Relaxed structures from a DFT study of these cases:
- trimethylaluminium adsorbed on methylated amorphous SiO2 (a model of SiOCH), with 2.8 Si-CH3 and 1.4 OH per nm²
- the reaction O-H* + AlMe3 → O-AlMe2* + CH4 (AlMe3 = trimethylaluminium) on methylated amorphous SiO2 (a model of SiOCH), with 2.8 Si-CH3 and 1.4 OH per nm²

They can include metastable forms and reference structures, such as a clean host or a free molecule. Learned potentials proposed many of the starting structures, and made any amorphous part.

A slab (AlC7H29O56Si29), relaxed in r2SCAN+rVV10 with the first 34 atoms held:
122
Lattice="12.0481 0 0 -0.1842 12.0409 0 0 0 30" pbc="T T F"
H 6.495 8.504 6
H 1.397 2.37 6.221
H 5.891 4.253 6.189
H 11.44 11.547 6.236
O 0.269 11.59 6.618
O 0.771 2.226 6.933
O 8.161 3.645 7.092
H 10.634 4.226 7.212
Si 6.606 3.958 7.436
Si 6.571 8.685 7.449
Si 0.771 0.764 7.654
O 7.192 10.182 7.744
H 2.94 4.14 7.884
Si 9.444 3.98 8.027
O 5.941 2.668 8.148
O 7.549 7.546 8.092
O 5.076 8.57 8.086
O 2.237 0.405 8.21
O 6.488 5.182 8.481
O 9.145 0.083 8.704
O 11.695 0.874 8.784
O 9.067 5.368 8.81
O 3.884 10.753 8.875
O 9.703 2.679 8.951
Si 7.654 6.183 8.968
Si 7.948 10.878 9
Si 3.326 0.06 9.346
Si 10.2 1.178 9.301
Si 4.285 9.267 9.312
O 8.806 9.659 9.647
O 2.968 8.441 9.835
O 6.863 11.426 10.101
O 5.329 9.28 10.562
O 2.308 11.819 10.685
Si 3.014 4.294 9.329
O 3.011 5.89 9.463
O 4.471 1.164 9.66
Si 5.365 2.514 9.668
O 4.381 3.745 9.989
O 1.801 3.593 10.147
O 7.307 6.46 10.518
Si 2.859 7.021 10.572
O 6.53 2.626 10.807
O 10.326 1.09 10.904
Si 9.2 9.479 11.214
O 1.415 6.801 11.282
O 11.714 3.275 11.522
O 10.677 10.021 11.501
O 4.142 7.027 11.577
Si 1.284 3.308 11.657
O 9.017 7.965 11.718
Si 7.09 11.466 11.716
Si 10.455 2.345 11.919
O 9.026 3.161 11.859
Si 4.971 8.399 11.916
Si 7.568 2.412 12.037
Si 7.673 7.089 11.955
Si 2.005 0.282 12.137
O 7.927 0.848 12.06
O 8.174 10.35 12.095
O 1.937 1.917 12.209
O 0.332 11.782 12.363
O 6.409 7.966 12.517
O 1.675 4.571 12.633
Si 1.161 6.118 12.732
O 5.863 11.257 12.746
Si 11.405 10.598 12.822
O 3.968 9.239 12.861
O 7.997 5.968 13.046
O 11.694 6.158 13.318
O 2.756 11.618 13.258
O 10.757 1.845 13.407
O 0.176 9.313 13.38
O 7.06 2.766 13.534
H 9.176 3.872 13.742
O 1.918 7.159 13.744
O 10.379 11.268 13.896
Si 3.365 10.279 13.952
Si 1.138 8.462 14.355
Si 5.97 11.245 14.415
Si 10.323 0.741 14.508
O 9.16 4.27 14.623
Si 8.495 5.763 14.586
H 7.082 9.122 14.717
H 8.287 10.405 14.725
O 8.767 1.038 14.821
O 6.217 0.73 14.921
Si 7.365 1.875 14.911
Si 11.303 6.376 14.911
O 2.26 9.493 14.861
O 4.539 10.695 14.95
O 9.739 6.771 14.952
C 7.286 10.139 15.056
O 0.097 7.767 15.449
H 11.563 4.022 15.523
H 6.233 5.511 15.49
H 6.869 7.138 15.741
O 11.246 0.987 15.799
C 7.125 6.076 15.762
H 0.965 4.975 15.896
C 11.919 4.974 15.917
H 7.258 10.15 16.149
H 11.517 0.218 16.325
C 7.209 2.781 16.495
H 6.3 3.381 16.53
H 10.863 10.392 16.477
H 0.569 10.751 16.527
H 8.066 3.412 16.711
H 7.403 5.828 16.787
H 11.612 5.053 16.96
C 11.782 10.294 17.067
H 7.129 2.024 17.279
H 2.568 8.14 17.442
Al -0.012 8.36 17.401
H 9.509 7.792 17.478
H 1.831 6.638 17.996
C 1.739 7.728 18.027
H 11.644 10.84 18.006
C 10.385 7.523 18.077
H 10.38 6.437 18.196
H 10.207 7.934 19.079
H 1.923 8.022 19.066

A slab (AlC7H29O56Si29), relaxed in r2SCAN+rVV10 with the first 34 atoms held:
122
Lattice="12.0481 0 0 -0.1842 12.0409 0 0 0 30" pbc="T T F"
H 6.495 8.504 6
H 1.397 2.37 6.221
H 5.891 4.253 6.189
H 11.44 11.547 6.236
O 0.269 11.59 6.618
O 0.771 2.226 6.933
O 8.161 3.645 7.092
H 10.634 4.226 7.212
Si 6.606 3.958 7.436
Si 6.571 8.685 7.449
Si 0.771 0.764 7.654
O 7.192 10.182 7.744
H 2.94 4.14 7.884
Si 9.444 3.98 8.027
O 5.941 2.668 8.148
O 7.549 7.546 8.092
O 5.076 8.57 8.086
O 2.237 0.405 8.21
O 6.488 5.182 8.481
O 9.145 0.083 8.704
O 11.695 0.874 8.784
O 9.067 5.368 8.81
O 3.884 10.753 8.875
O 9.703 2.679 8.951
Si 7.654 6.183 8.968
Si 7.948 10.878 9
Si 3.326 0.06 9.346
Si 10.2 1.178 9.301
Si 4.285 9.267 9.312
O 8.806 9.659 9.647
O 2.968 8.441 9.835
O 6.863 11.426 10.101
O 5.329 9.28 10.562
O 2.308 11.819 10.685
Si 3.013 4.294 9.329
O 3.01 5.889 9.464
O 4.472 1.164 9.66
Si 5.365 2.514 9.669
O 4.381 3.745 9.989
O 1.801 3.592 10.147
O 7.306 6.46 10.518
Si 2.859 7.021 10.573
O 6.53 2.627 10.808
O 10.327 1.09 10.904
Si 9.201 9.479 11.214
O 1.416 6.801 11.285
O 11.714 3.275 11.525
O 10.679 10.02 11.5
O 4.142 7.027 11.577
Si 1.285 3.308 11.658
O 9.017 7.965 11.718
Si 7.09 11.466 11.716
Si 10.456 2.344 11.92
O 9.027 3.16 11.86
Si 4.971 8.399 11.916
Si 7.569 2.413 12.038
Si 7.673 7.09 11.954
Si 2.006 0.282 12.138
O 7.927 0.848 12.06
O 8.176 10.351 12.095
O 1.936 1.916 12.209
O 0.336 11.777 12.367
O 6.41 7.966 12.517
O 1.677 4.57 12.634
Si 1.164 6.117 12.735
O 5.865 11.256 12.747
Si 11.406 10.594 12.823
O 3.968 9.239 12.86
O 7.997 5.969 13.045
O 11.699 6.157 13.325
O 2.761 11.621 13.257
O 10.759 1.841 13.408
O 0.172 9.306 13.38
O 7.061 2.765 13.535
H 9.178 3.875 13.743
O 1.923 7.159 13.746
O 10.379 11.264 13.896
Si 3.366 10.28 13.951
Si 1.14 8.46 14.355
Si 5.971 11.244 14.415
Si 10.323 0.736 14.508
O 9.166 4.276 14.622
Si 8.496 5.767 14.584
H 7.083 9.122 14.714
H 8.288 10.404 14.726
O 8.768 1.035 14.82
O 6.218 0.729 14.922
Si 7.366 1.873 14.911
Si 11.302 6.378 14.916
O 9.738 6.78 14.949
O 2.258 9.497 14.857
O 4.541 10.693 14.95
C 7.287 10.138 15.056
H 11.591 4.023 15.498
H 6.236 5.506 15.487
O 0.104 7.765 15.454
H 6.864 7.136 15.74
O 11.244 0.978 15.801
C 7.125 6.076 15.76
C 11.895 4.975 15.933
H 0.939 5.004 15.987
H 7.258 10.145 16.148
H 11.51 0.209 16.327
C 7.214 2.779 16.495
H 6.304 3.378 16.533
H 10.839 10.365 16.51
H 0.54 10.748 16.503
H 8.071 3.412 16.708
H 7.402 5.827 16.785
H 11.513 5.023 16.952
C 11.777 10.283 17.072
H 7.138 2.023 17.28
H 2.64 8.244 17.392
Al 0.047 8.359 17.412
H 9.631 7.511 17.507
H 1.969 6.699 17.915
C 1.838 7.784 17.978
H 11.66 10.834 18.011
C 10.508 7.461 18.159
H 10.639 6.419 18.462
H 2.029 8.054 19.023
H 10.235 8.006 19.071

A slab (AlC7H29O56Si29), relaxed in r2SCAN+rVV10 with the first 34 atoms held:
122
Lattice="12.0481 0 0 -0.1842 12.0409 0 0 0 30" pbc="T T F"
H 6.495 8.504 6
H 1.397 2.37 6.221
H 5.891 4.253 6.189
H 11.44 11.547 6.236
O 0.269 11.59 6.618
O 0.771 2.226 6.933
O 8.161 3.645 7.092
H 10.634 4.226 7.212
Si 6.606 3.958 7.436
Si 6.571 8.685 7.449
Si 0.771 0.764 7.654
O 7.192 10.182 7.744
H 2.94 4.14 7.884
Si 9.444 3.98 8.027
O 5.941 2.668 8.148
O 7.549 7.546 8.092
O 5.076 8.57 8.086
O 2.237 0.405 8.21
O 6.488 5.182 8.481
O 9.145 0.083 8.704
O 11.695 0.874 8.784
O 9.067 5.368 8.81
O 3.884 10.753 8.875
O 9.703 2.679 8.951
Si 7.654 6.183 8.968
Si 7.948 10.878 9
Si 3.326 0.06 9.346
Si 10.2 1.178 9.301
Si 4.285 9.267 9.312
O 8.806 9.659 9.647
O 2.968 8.441 9.835
O 6.863 11.426 10.101
O 5.329 9.28 10.562
O 2.308 11.819 10.685
Si 3.008 4.296 9.333
O 3.014 5.892 9.47
O 4.476 1.162 9.664
Si 5.365 2.517 9.67
O 4.377 3.742 9.99
O 1.796 3.596 10.157
O 7.313 6.465 10.517
Si 2.855 7.023 10.582
O 6.536 2.645 10.809
O 10.34 1.087 10.901
Si 9.207 9.486 11.213
O 1.417 6.785 11.295
O 10.686 10.033 11.475
O 11.741 3.241 11.591
O 4.142 7.037 11.583
Si 1.313 3.31 11.681
O 9.029 7.972 11.718
Si 7.105 11.483 11.714
Si 10.47 2.316 11.945
O 9.054 3.164 11.868
Si 4.985 8.397 11.92
O 7.962 0.863 12.011
Si 7.591 2.422 12.023
Si 7.687 7.092 11.952
Si 2.011 0.29 12.131
O 8.175 10.355 12.098
O 1.989 1.923 12.223
O 0.322 11.833 12.352
O 6.426 7.971 12.515
O 1.713 4.57 12.649
Si 1.179 6.115 12.761
Si 11.448 10.591 12.785
O 5.89 11.34 12.776
O 4.031 9.251 12.9
O 8.008 5.965 13.035
O 2.764 11.598 13.225
O 0.298 9.342 13.271
O 10.716 1.774 13.434
O 11.721 6.116 13.363
O 7.077 2.739 13.531
H 9.249 3.921 13.676
O 1.954 7.168 13.742
O 10.415 11.2 13.891
Si 3.362 10.279 13.96
Si 1.149 8.47 14.345
Si 5.949 11.304 14.437
Si 10.257 0.645 14.504
O 9.207 4.277 14.574
Si 8.525 5.765 14.57
O 8.673 0.878 14.742
H 4.967 3.555 14.745
H 8.231 10.334 14.69
Si 7.381 1.87 14.91
Si 11.32 6.472 14.943
O 9.73 6.805 14.949
H 6.927 9.167 14.877
O 2.276 9.495 14.878
O 6.106 0.812 14.991
H 1.819 1.219 15.011
O 4.51 10.773 14.965
H 3.257 3.656 15.079
C 7.239 10.188 15.106
O 0.076 7.85 15.38
C 4.221 3.39 15.526
H 6.276 5.418 15.486
C 7.145 6.021 15.749
H 6.845 7.071 15.722
H 11.448 4.159 15.769
O 10.986 0.86 15.922
H 11.947 0.763 15.978
C 2.253 0.875 15.954
H 0.898 5.061 16.077
C 11.854 5.123 16.072
H 1.907 11.843 16.076
Al 4.089 1.558 16.248
H 7.287 10.292 16.193
H 4.415 4.124 16.316
C 7.487 2.739 16.515
H 8.433 3.267 16.609
H 6.663 3.426 16.693
H 1.718 1.385 16.772
H 7.438 5.791 16.774
H 11.534 5.328 17.096
H 7.446 1.962 17.281
H 5.654 0.158 17.775
C 4.898 0.935 17.925
H 5.373 1.732 18.503
H 4.127 0.493 18.564

A slab (AlC7H29O56Si29), relaxed in r2SCAN+rVV10 with the first 34 atoms held:
122
Lattice="12.0481 0 0 -0.1842 12.0409 0 0 0 30" pbc="T T F"
H 6.495 8.504 6
H 1.397 2.37 6.221
H 5.891 4.253 6.189
H 11.44 11.547 6.236
O 0.269 11.59 6.618
O 0.771 2.226 6.933
O 8.161 3.645 7.092
H 10.634 4.226 7.212
Si 6.606 3.958 7.436
Si 6.571 8.685 7.449
Si 0.771 0.764 7.654
O 7.192 10.182 7.744
H 2.94 4.14 7.884
Si 9.444 3.98 8.027
O 5.941 2.668 8.148
O 7.549 7.546 8.092
O 5.076 8.57 8.086
O 2.237 0.405 8.21
O 6.488 5.182 8.481
O 9.145 0.083 8.704
O 11.695 0.874 8.784
O 9.067 5.368 8.81
O 3.884 10.753 8.875
O 9.703 2.679 8.951
Si 7.654 6.183 8.968
Si 7.948 10.878 9
Si 3.326 0.06 9.346
Si 10.2 1.178 9.301
Si 4.285 9.267 9.312
O 8.806 9.659 9.647
O 2.968 8.441 9.835
O 6.863 11.426 10.101
O 5.329 9.28 10.562
O 2.308 11.819 10.685
Si 3.013 4.294 9.33
O 3.007 5.889 9.465
O 4.472 1.164 9.66
Si 5.365 2.515 9.669
O 4.381 3.745 9.989
O 1.8 3.592 10.148
O 7.306 6.461 10.517
Si 2.858 7.022 10.574
O 6.53 2.628 10.808
O 10.327 1.089 10.904
Si 9.202 9.48 11.213
O 1.416 6.801 11.287
O 11.714 3.274 11.526
O 10.68 10.022 11.498
O 4.143 7.027 11.576
Si 1.285 3.307 11.659
O 9.019 7.966 11.717
Si 7.091 11.466 11.716
Si 10.457 2.343 11.921
O 9.028 3.16 11.861
Si 4.972 8.399 11.916
Si 7.569 2.413 12.038
Si 7.675 7.091 11.953
Si 2.007 0.282 12.138
O 7.927 0.848 12.06
O 8.177 10.351 12.095
O 1.936 1.916 12.209
O 0.338 11.775 12.37
O 6.411 7.966 12.517
O 1.677 4.569 12.635
Si 1.164 6.117 12.738
O 5.866 11.255 12.747
Si 11.407 10.592 12.823
O 3.969 9.24 12.859
O 8.001 5.969 13.043
O 11.7 6.155 13.333
O 2.766 11.623 13.256
O 10.76 1.838 13.408
O 0.172 9.302 13.378
O 7.062 2.766 13.536
H 9.179 3.875 13.74
O 1.925 7.158 13.748
Si 3.368 10.281 13.95
O 10.38 11.26 13.897
Si 1.141 8.46 14.355
Si 5.972 11.243 14.416
Si 10.323 0.733 14.508
O 9.171 4.277 14.619
Si 8.499 5.767 14.582
H 7.083 9.121 14.718
H 8.289 10.402 14.725
O 8.767 1.032 14.818
O 6.217 0.728 14.922
Si 7.367 1.871 14.911
Si 11.303 6.381 14.922
O 2.256 9.502 14.854
O 9.738 6.782 14.953
O 4.542 10.691 14.95
C 7.289 10.137 15.057
H 11.555 4.03 15.547
H 6.241 5.487 15.476
O 0.107 7.768 15.458
H 6.845 7.126 15.719
O 11.244 0.977 15.802
C 7.12 6.07 15.751
C 11.893 4.984 15.95
H 0.938 4.99 15.97
H 7.26 10.147 16.149
H 11.501 0.208 16.334
H 0.485 10.735 16.448
C 7.218 2.777 16.495
H 6.303 3.367 16.538
H 10.788 10.361 16.603
H 8.07 3.418 16.702
H 7.392 5.833 16.78
H 11.544 5.069 16.979
C 11.769 10.277 17.086
H 7.154 2.021 17.281
H 2.687 8.337 17.368
Al 0.086 8.359 17.415
H 9.764 7.244 17.531
H 2.071 6.754 17.841
C 1.904 7.832 17.941
H 11.736 10.837 18.026
C 10.605 7.402 18.212
H 10.853 6.438 18.664
H 10.216 8.027 19.025
H 2.09 8.071 18.994

A slab (AlC7H29O56Si29), relaxed in r2SCAN+rVV10 with the first 34 atoms held:
122
Lattice="12.0481 0 0 -0.1842 12.0409 0 0 0 30" pbc="T T F"
H 6.495 8.504 6
H 1.397 2.37 6.221
H 5.891 4.253 6.189
H 11.44 11.547 6.236
O 0.269 11.59 6.618
O 0.771 2.226 6.933
O 8.161 3.645 7.092
H 10.634 4.226 7.212
Si 6.606 3.958 7.436
Si 6.571 8.685 7.449
Si 0.771 0.764 7.654
O 7.192 10.182 7.744
H 2.94 4.14 7.884
Si 9.444 3.98 8.027
O 5.941 2.668 8.148
O 7.549 7.546 8.092
O 5.076 8.57 8.086
O 2.237 0.405 8.21
O 6.488 5.182 8.481
O 9.145 0.083 8.704
O 11.695 0.874 8.784
O 9.067 5.368 8.81
O 3.884 10.753 8.875
O 9.703 2.679 8.951
Si 7.654 6.183 8.968
Si 7.948 10.878 9
Si 3.326 0.06 9.346
Si 10.2 1.178 9.301
Si 4.285 9.267 9.312
O 8.806 9.659 9.647
O 2.968 8.441 9.835
O 6.863 11.426 10.101
O 5.329 9.28 10.562
O 2.308 11.819 10.685
Si 3.008 4.296 9.333
O 3.013 5.891 9.471
O 4.476 1.162 9.665
Si 5.365 2.517 9.67
O 4.377 3.742 9.99
O 1.796 3.594 10.156
O 7.313 6.465 10.517
Si 2.854 7.023 10.582
O 6.537 2.646 10.808
O 10.338 1.085 10.902
Si 9.207 9.485 11.212
O 1.416 6.787 11.296
O 10.687 10.031 11.474
O 11.74 3.24 11.589
O 4.141 7.038 11.584
Si 1.312 3.309 11.68
O 9.03 7.972 11.719
Si 7.104 11.481 11.713
Si 10.471 2.314 11.945
O 9.055 3.161 11.869
Si 4.984 8.398 11.921
O 7.956 0.862 12.015
Si 7.59 2.423 12.023
Si 7.687 7.092 11.952
Si 2.011 0.29 12.131
O 8.177 10.356 12.097
O 1.987 1.923 12.224
O 0.322 11.832 12.35
O 6.426 7.971 12.515
O 1.711 4.569 12.648
Si 1.178 6.114 12.761
Si 11.448 10.59 12.784
O 5.887 11.33 12.773
O 4.029 9.251 12.9
O 8.01 5.966 13.035
O 2.762 11.599 13.228
O 0.298 9.341 13.272
O 10.72 1.772 13.433
O 11.72 6.115 13.363
O 7.077 2.745 13.531
H 9.246 3.917 13.673
O 1.954 7.167 13.743
O 10.415 11.199 13.89
Si 3.361 10.279 13.96
Si 1.149 8.469 14.345
Si 5.948 11.301 14.434
Si 10.258 0.644 14.504
O 9.211 4.274 14.57
Si 8.527 5.76 14.57
O 8.676 0.882 14.743
H 4.934 3.531 14.73
H 8.226 10.323 14.677
Si 7.38 1.869 14.907
Si 11.321 6.47 14.943
H 6.92 9.164 14.9
O 2.275 9.495 14.878
O 6.113 0.809 14.98
H 1.774 1.221 15.035
O 9.731 6.8 14.954
O 4.508 10.776 14.965
H 3.225 3.654 15.072
C 7.239 10.188 15.107
O 0.076 7.848 15.381
C 4.189 3.382 15.516
H 6.272 5.418 15.472
C 7.144 6.012 15.747
H 6.851 7.065 15.73
H 11.451 4.156 15.77
O 10.988 0.856 15.922
H 11.949 0.76 15.979
C 2.217 0.863 15.969
H 0.904 5.057 16.067
C 11.86 5.12 16.069
H 1.888 11.826 16.068
H 7.302 10.312 16.191
Al 4.047 1.561 16.256
H 4.396 4.121 16.298
C 7.475 2.74 16.512
H 8.414 3.279 16.608
H 6.642 3.415 16.689
H 1.68 1.345 16.802
H 7.43 5.768 16.77
H 11.548 5.327 17.095
H 7.443 1.963 17.279
H 5.664 0.186 17.747
C 4.884 0.935 17.916
H 5.339 1.739 18.502
H 4.133 0.458 18.554

A slab (AlC7H29O56Si29), relaxed in r2SCAN+rVV10 with the first 34 atoms held:
122
Lattice="12.0481 0 0 -0.1842 12.0409 0 0 0 30" pbc="T T F"
H 6.495 8.504 6
H 1.397 2.37 6.221
H 5.891 4.253 6.189
H 11.44 11.547 6.236
O 0.269 11.59 6.618
O 0.771 2.226 6.933
O 8.161 3.645 7.092
H 10.634 4.226 7.212
Si 6.606 3.958 7.436
Si 6.571 8.685 7.449
Si 0.771 0.764 7.654
O 7.192 10.182 7.744
H 2.94 4.14 7.884
Si 9.444 3.98 8.027
O 5.941 2.668 8.148
O 7.549 7.546 8.092
O 5.076 8.57 8.086
O 2.237 0.405 8.21
O 6.488 5.182 8.481
O 9.145 0.083 8.704
O 11.695 0.874 8.784
O 9.067 5.368 8.81
O 3.884 10.753 8.875
O 9.703 2.679 8.951
Si 7.654 6.183 8.968
Si 7.948 10.878 9
Si 3.326 0.06 9.346
Si 10.2 1.178 9.301
Si 4.285 9.267 9.312
O 8.806 9.659 9.647
O 2.968 8.441 9.835
O 6.863 11.426 10.101
O 5.329 9.28 10.562
O 2.308 11.819 10.685
Si 3.014 4.294 9.329
O 3.01 5.889 9.463
O 4.471 1.164 9.66
Si 5.365 2.514 9.668
O 4.382 3.745 9.989
O 1.801 3.592 10.146
O 7.307 6.46 10.518
Si 2.859 7.021 10.572
O 6.531 2.626 10.807
O 10.326 1.09 10.904
Si 9.2 9.479 11.214
O 1.416 6.802 11.284
O 11.714 3.275 11.522
O 10.677 10.02 11.501
O 4.142 7.027 11.577
Si 1.285 3.307 11.657
O 9.017 7.964 11.718
Si 7.09 11.466 11.716
Si 10.456 2.345 11.919
O 9.027 3.161 11.859
Si 4.971 8.399 11.917
Si 7.568 2.412 12.037
Si 7.673 7.089 11.955
Si 2.005 0.282 12.138
O 7.928 0.848 12.059
O 8.174 10.35 12.095
O 1.937 1.916 12.208
O 0.333 11.781 12.363
O 6.409 7.966 12.517
O 1.677 4.57 12.633
Si 1.161 6.117 12.733
O 5.864 11.257 12.746
Si 11.405 10.597 12.823
O 3.967 9.238 12.861
O 7.995 5.968 13.046
O 11.694 6.158 13.317
O 2.756 11.617 13.258
O 10.758 1.844 13.407
O 0.177 9.312 13.379
O 7.059 2.764 13.534
H 9.175 3.873 13.738
O 1.919 7.158 13.746
O 10.379 11.267 13.896
Si 3.365 10.277 13.953
Si 1.138 8.46 14.356
Si 5.97 11.245 14.416
Si 10.323 0.74 14.507
O 9.159 4.268 14.62
Si 8.494 5.762 14.586
H 7.077 9.122 14.725
H 8.286 10.4 14.711
O 8.767 1.035 14.819
O 6.217 0.73 14.923
Si 7.365 1.873 14.911
Si 11.302 6.375 14.91
O 2.259 9.493 14.862
O 9.738 6.771 14.952
O 4.539 10.694 14.95
C 7.288 10.14 15.055
O 0.096 7.766 15.449
H 11.549 4.021 15.519
H 6.235 5.509 15.498
H 6.872 7.136 15.743
O 11.246 0.988 15.798
C 7.127 6.075 15.765
H 0.964 4.958 15.871
C 11.919 4.969 15.909
H 7.271 10.158 16.147
H 11.506 0.221 16.332
C 7.216 2.78 16.495
H 6.307 3.379 16.534
H 10.798 10.399 16.534
H 0.509 10.737 16.473
H 8.074 3.411 16.707
H 7.41 5.829 16.789
H 11.628 5.047 16.956
C 11.75 10.294 17.066
H 7.14 2.023 17.28
Al -0.027 8.362 17.395
H 9.488 7.829 17.538
H 2.556 8.27 17.509
H 1.886 6.681 17.866
C 1.734 7.755 18.017
H 11.679 10.847 18.008
H 10.36 6.413 18.122
C 10.383 7.504 18.078
H 10.259 7.842 19.115
H 1.869 7.936 19.088

A slab (C4H20O56Si29), relaxed in r2SCAN+rVV10 with the first 34 atoms held:
109
Lattice="12.0481 0 0 -0.1842 12.0409 0 0 0 30" pbc="T T F"
H 6.495 8.504 6
H 1.397 2.37 6.221
H 5.891 4.253 6.189
H 11.44 11.547 6.236
O 0.269 11.59 6.618
O 0.771 2.226 6.933
O 8.161 3.645 7.092
H 10.634 4.226 7.212
Si 6.606 3.958 7.436
Si 6.571 8.685 7.449
Si 0.771 0.764 7.654
O 7.192 10.182 7.744
H 2.94 4.14 7.884
Si 9.444 3.98 8.027
O 5.941 2.668 8.148
O 7.549 7.546 8.092
O 5.076 8.57 8.086
O 2.237 0.405 8.21
O 6.488 5.182 8.481
O 9.145 0.083 8.704
O 11.695 0.874 8.784
O 9.067 5.368 8.81
O 3.884 10.753 8.875
O 9.703 2.679 8.951
Si 7.654 6.183 8.968
Si 7.948 10.878 9
Si 3.326 0.06 9.346
Si 10.2 1.178 9.301
Si 4.285 9.267 9.312
O 8.806 9.659 9.647
O 2.968 8.441 9.835
O 6.863 11.426 10.101
O 5.329 9.28 10.562
O 2.308 11.819 10.685
Si 3.015 4.298 9.331
O 3.013 5.893 9.468
O 4.473 1.163 9.661
Si 5.366 2.514 9.669
O 4.383 3.745 9.99
O 1.801 3.599 10.151
O 7.307 6.463 10.516
Si 2.85 7.023 10.58
O 6.536 2.624 10.808
O 10.323 1.087 10.904
Si 9.204 9.481 11.212
O 1.408 6.792 11.287
O 11.726 3.261 11.542
O 10.683 10.026 11.477
O 4.136 7.031 11.582
Si 1.298 3.315 11.666
O 9.02 7.967 11.719
Si 7.093 11.465 11.714
Si 10.465 2.334 11.926
O 9.038 3.156 11.869
Si 4.968 8.401 11.919
Si 7.577 2.411 12.036
Si 7.675 7.091 11.951
Si 2.006 0.293 12.134
O 7.932 0.846 12.069
O 8.179 10.352 12.095
O 1.965 1.928 12.213
O 0.315 11.83 12.335
O 6.409 7.964 12.517
O 1.683 4.575 12.644
O 5.863 11.26 12.741
Si 1.156 6.123 12.75
Si 11.434 10.603 12.785
O 3.976 9.247 12.869
O 8.005 5.962 13.034
O 11.693 6.129 13.35
O 0.268 9.352 13.294
O 2.739 11.615 13.259
O 10.755 1.82 13.417
O 7.07 2.763 13.536
H 9.204 3.882 13.749
O 1.927 7.17 13.742
O 10.393 11.238 13.873
Si 3.353 10.279 13.959
Si 1.133 8.478 14.352
Si 5.965 11.241 14.407
Si 10.317 0.689 14.492
O 9.164 4.275 14.632
Si 8.498 5.771 14.576
H 7.071 9.114 14.694
H 8.281 10.388 14.727
O 6.229 0.724 14.922
O 8.782 1.036 14.854
Si 7.37 1.869 14.906
Si 11.301 6.48 14.93
O 2.265 9.496 14.882
O 4.532 10.71 14.948
O 9.71 6.801 14.96
C 7.275 10.127 15.046
H 6.227 5.46 15.43
O 0.061 7.845 15.386
H 11.458 4.154 15.676
C 7.093 6.055 15.722
H 6.805 7.107 15.681
O 11.256 0.755 15.808
C 11.838 5.109 16.036
H 0.882 5.067 16.069
H 7.239 10.125 16.138
H 11.178 1.52 16.38
C 7.202 2.777 16.492
H 6.271 3.344 16.527
H 8.033 3.444 16.697
H 7.345 5.822 16.757
H 11.483 5.268 17.056
H 7.152 2.021 17.28

A slab (AlC6H25O56Si29), relaxed in r2SCAN+rVV10 with the first 34 atoms held:
117
Lattice="12.0481 0 0 -0.1842 12.0409 0 0 0 30" pbc="T T F"
H 6.495 8.504 6
H 1.397 2.37 6.221
H 5.891 4.253 6.189
H 11.44 11.547 6.236
O 0.269 11.59 6.618
O 0.771 2.226 6.933
O 8.161 3.645 7.092
H 10.634 4.226 7.212
Si 6.606 3.958 7.436
Si 6.571 8.685 7.449
Si 0.771 0.764 7.654
O 7.192 10.182 7.744
H 2.94 4.14 7.884
Si 9.444 3.98 8.027
O 5.941 2.668 8.148
O 7.549 7.546 8.092
O 5.076 8.57 8.086
O 2.237 0.405 8.21
O 6.488 5.182 8.481
O 9.145 0.083 8.704
O 11.695 0.874 8.784
O 9.067 5.368 8.81
O 3.884 10.753 8.875
O 9.703 2.679 8.951
Si 7.654 6.183 8.968
Si 7.948 10.878 9
Si 3.326 0.06 9.346
Si 10.2 1.178 9.301
Si 4.285 9.267 9.312
O 8.806 9.659 9.647
O 2.968 8.441 9.835
O 6.863 11.426 10.101
O 5.329 9.28 10.562
O 2.308 11.819 10.685
Si 3.019 4.3 9.331
O 3.017 5.895 9.47
O 4.473 1.164 9.662
Si 5.369 2.513 9.672
O 4.386 3.745 9.99
O 1.803 3.606 10.151
O 7.306 6.464 10.516
Si 2.85 7.024 10.582
O 6.534 2.621 10.818
O 10.327 1.086 10.903
Si 9.204 9.478 11.21
O 1.408 6.791 11.292
O 11.726 3.264 11.536
O 10.685 10.024 11.463
O 4.134 7.035 11.587
Si 1.296 3.321 11.664
O 9.022 7.965 11.718
Si 7.096 11.465 11.715
Si 10.467 2.333 11.926
O 9.04 3.156 11.862
Si 4.97 8.403 11.919
Si 7.583 2.409 12.042
Si 7.676 7.091 11.952
Si 2.003 0.299 12.128
O 7.939 0.843 12.067
O 8.176 10.346 12.094
O 1.965 1.933 12.208
O 0.314 11.836 12.336
O 6.41 7.965 12.517
O 1.681 4.577 12.649
O 5.866 11.267 12.745
Si 1.158 6.127 12.758
Si 11.424 10.608 12.773
O 3.979 9.252 12.871
O 8.004 5.963 13.035
O 0.269 9.362 13.284
O 2.733 11.625 13.263
O 10.761 1.823 13.413
O 11.699 6.132 13.365
O 7.095 2.753 13.55
O 1.93 7.182 13.744
H 9.221 3.886 13.756
O 10.379 11.24 13.851
Si 3.357 10.288 13.954
Si 1.13 8.489 14.345
Si 5.971 11.245 14.411
Si 10.352 0.697 14.51
O 9.179 4.287 14.634
Si 8.502 5.776 14.577
H 7.064 9.106 14.689
H 8.276 10.379 14.73
O 6.251 0.722 14.936
O 8.81 1.018 14.872
Si 7.405 1.86 14.922
Si 11.298 6.492 14.942
O 2.255 9.519 14.88
O 4.527 10.731 14.949
H 1.736 2.719 15.008
O 9.707 6.817 14.96
C 7.27 10.115 15.046
H 2.98 1.534 15.406
H 6.233 5.455 15.431
O 0.06 7.865 15.386
C 7.097 6.051 15.725
H 6.808 7.104 15.692
O 11.294 0.808 15.787
C 2.118 2.079 15.805
H 11.418 4.184 15.773
H 0.875 5.076 16.077
C 11.833 5.145 16.076
H 7.233 10.109 16.139
Al 0.796 0.842 16.507
C 7.238 2.772 16.503
H 6.313 3.348 16.535
H 2.509 2.727 16.596
H 8.079 3.429 16.706
H 7.353 5.811 16.757
H 11.515 5.359 17.099
H 7.183 2.019 17.293
H 1.449 10.76 17.567
C 0.923 11.638 17.958
H -0.002 11.278 18.415
H 1.742 0.011 18.745
